Relaxed structures: I4/mmm In(101) on Pnnm FeP2(001)

6 cells of In(101) on 2 of FeP2(001), with [1-3-1] along [010]; the film is strained by −1.2% and −2.1% in the plane and +2.9% along its normal. The learned potential PET-MAD placed the film on the substrate, for up to three pairs of terminations. DFT then relaxed up to 6 Å on each side of the interface, with the rest of the substrate held and the rest of the film rigid, and the same atoms of each slab alone.

The interface (Fe34In30P68), relaxed in r2SCAN+rVV10:
132
Lattice="0 5.6211 0 -9.8365 0 0 0 0 48" pbc="T T F"
Fe -9.833 0.001 6.684
Fe -4.915 0.001 6.684
P -9.035 2.02 6.672
P -4.117 2.02 6.672
P -5.71 3.601 6.668
P -0.792 3.601 6.668
P -6.534 0.743 7.87
P -1.616 0.743 7.87
Fe -7.375 2.813 7.895
Fe -2.457 2.813 7.895
P -8.213 4.885 7.866
P -3.294 4.885 7.866
Fe -9.834 0.002 9.296
Fe -4.915 0.002 9.296
P -8.996 2.074 9.273
P -4.078 2.074 9.273
P -5.756 3.555 9.273
P -0.838 3.555 9.273
P -6.535 0.731 10.612
P -1.617 0.731 10.612
Fe -7.377 2.811 10.615
Fe -2.459 2.811 10.615
P -8.218 4.89 10.612
P -3.299 4.89 10.612
Fe -4.918 0 11.956
Fe 0 0 11.956
P -8.996 2.076 11.956
P -4.078 2.076 11.956
P -5.758 3.545 11.956
P -0.84 3.545 11.956
P -6.537 0.735 13.312
P -1.619 0.735 13.312
Fe -7.377 2.811 13.312
Fe -2.459 2.811 13.312
P -8.217 4.886 13.312
P -3.299 4.886 13.312
Fe -4.918 0 14.667
Fe 0 0 14.667
P -8.996 2.076 14.667
P -4.078 2.076 14.667
P -5.758 3.545 14.667
P -0.84 3.545 14.667
P -6.537 0.735 16.023
P -1.619 0.735 16.023
Fe -7.377 2.811 16.023
Fe -2.459 2.811 16.023
P -8.217 4.886 16.023
P -3.299 4.886 16.023
Fe -4.918 0 17.378
Fe 0 0 17.378
P -8.996 2.076 17.378
P -4.078 2.076 17.378
P -5.758 3.545 17.378
P -0.84 3.545 17.378
P -6.537 0.735 18.733
P -1.619 0.735 18.733
Fe -7.377 2.811 18.733
Fe -2.459 2.811 18.733
P -8.217 4.886 18.733
P -3.299 4.886 18.733
Fe -4.918 0 20.089
Fe 0 0 20.089
P -8.996 2.076 20.089
P -4.078 2.076 20.089
P -5.758 3.545 20.089
P -0.84 3.545 20.089
P -6.537 0.735 21.444
P -1.619 0.735 21.444
Fe -7.377 2.811 21.444
Fe -2.459 2.811 21.444
P -8.217 4.886 21.444
P -3.299 4.886 21.444
Fe -4.918 0 22.799
Fe 0 0 22.799
P -8.996 2.076 22.799
P -4.078 2.076 22.799
P -5.758 3.545 22.799
P -0.84 3.545 22.799
P -6.529 0.729 24.159
P -1.611 0.729 24.174
Fe -7.374 2.805 24.151
Fe -2.453 2.807 24.164
P -8.219 4.883 24.161
P -3.295 4.883 24.162
P -8.987 2.063 25.501
P -4.068 2.065 25.494
P -5.754 3.541 25.502
P -0.833 3.547 25.489
Fe -9.831 5.619 25.513
Fe -4.905 5.611 25.505
Fe -7.366 2.8 26.846
P -6.511 0.722 26.893
Fe -2.448 2.804 26.885
P -8.206 4.874 26.894
P -3.293 4.882 26.923
P -1.594 0.718 26.976
P -0.777 3.598 28.12
Fe -9.782 0.019 28.23
P -4.111 1.978 28.152
P -8.955 2.083 28.227
P -5.765 3.494 28.25
Fe -4.916 5.551 28.21
In -7.295 0.042 29.571
In -3.213 3.95 29.769
In -1.198 1.34 30.171
In -4.493 0.97 30.624
In -7.072 2.815 30.567
In -9.747 4.208 30.584
In -2.885 4.269 32.898
In -7.981 1.374 33.184
In -6.199 4.36 33.16
In -1.402 1.404 33.254
In -4.639 1.609 33.452
In -9.549 4.188 33.473
In -9.662 0.953 36.134
In -6.383 0.953 36.134
In -3.104 0.953 36.134
In -8.023 3.763 36.134
In -4.744 3.763 36.134
In -1.465 3.763 36.134
In -8.045 0.022 38.859
In -4.766 0.022 38.859
In -1.488 0.022 38.859
In -9.685 2.833 38.859
In -6.406 2.833 38.859
In -3.127 2.833 38.859
In -8.066 1.914 41.614
In -4.787 1.914 41.614
In -1.509 1.914 41.614
In -9.706 4.725 41.614
In -6.427 4.725 41.614
In -3.148 4.725 41.614

The strained slab of I4/mmm In(101) alone (In30), relaxed in r2SCAN+rVV10:
30
Lattice="0 5.6211 0 -9.8365 0 0 0 0 24" pbc="T T F"
In -9.414 2.486 6.418
In -6.135 2.486 6.418
In -2.857 2.486 6.418
In -7.775 5.296 6.418
In -4.496 5.296 6.418
In -1.217 5.296 6.418
In -7.785 1.489 9.246
In -4.506 1.489 9.246
In -1.227 1.489 9.246
In -9.424 4.3 9.246
In -6.145 4.3 9.246
In -2.866 4.3 9.246
In -9.432 0.639 11.982
In -6.154 0.639 11.982
In -2.875 0.639 11.982
In -7.793 3.45 11.982
In -4.514 3.45 11.982
In -1.235 3.45 11.982
In -9.455 2.519 14.707
In -6.176 2.519 14.707
In -2.897 2.519 14.707
In -7.816 5.33 14.707
In -4.537 5.33 14.707
In -1.258 5.33 14.707
In -7.837 1.601 17.462
In -4.558 1.601 17.462
In -1.279 1.601 17.462
In -9.476 4.411 17.462
In -6.197 4.411 17.462
In -2.919 4.411 17.462
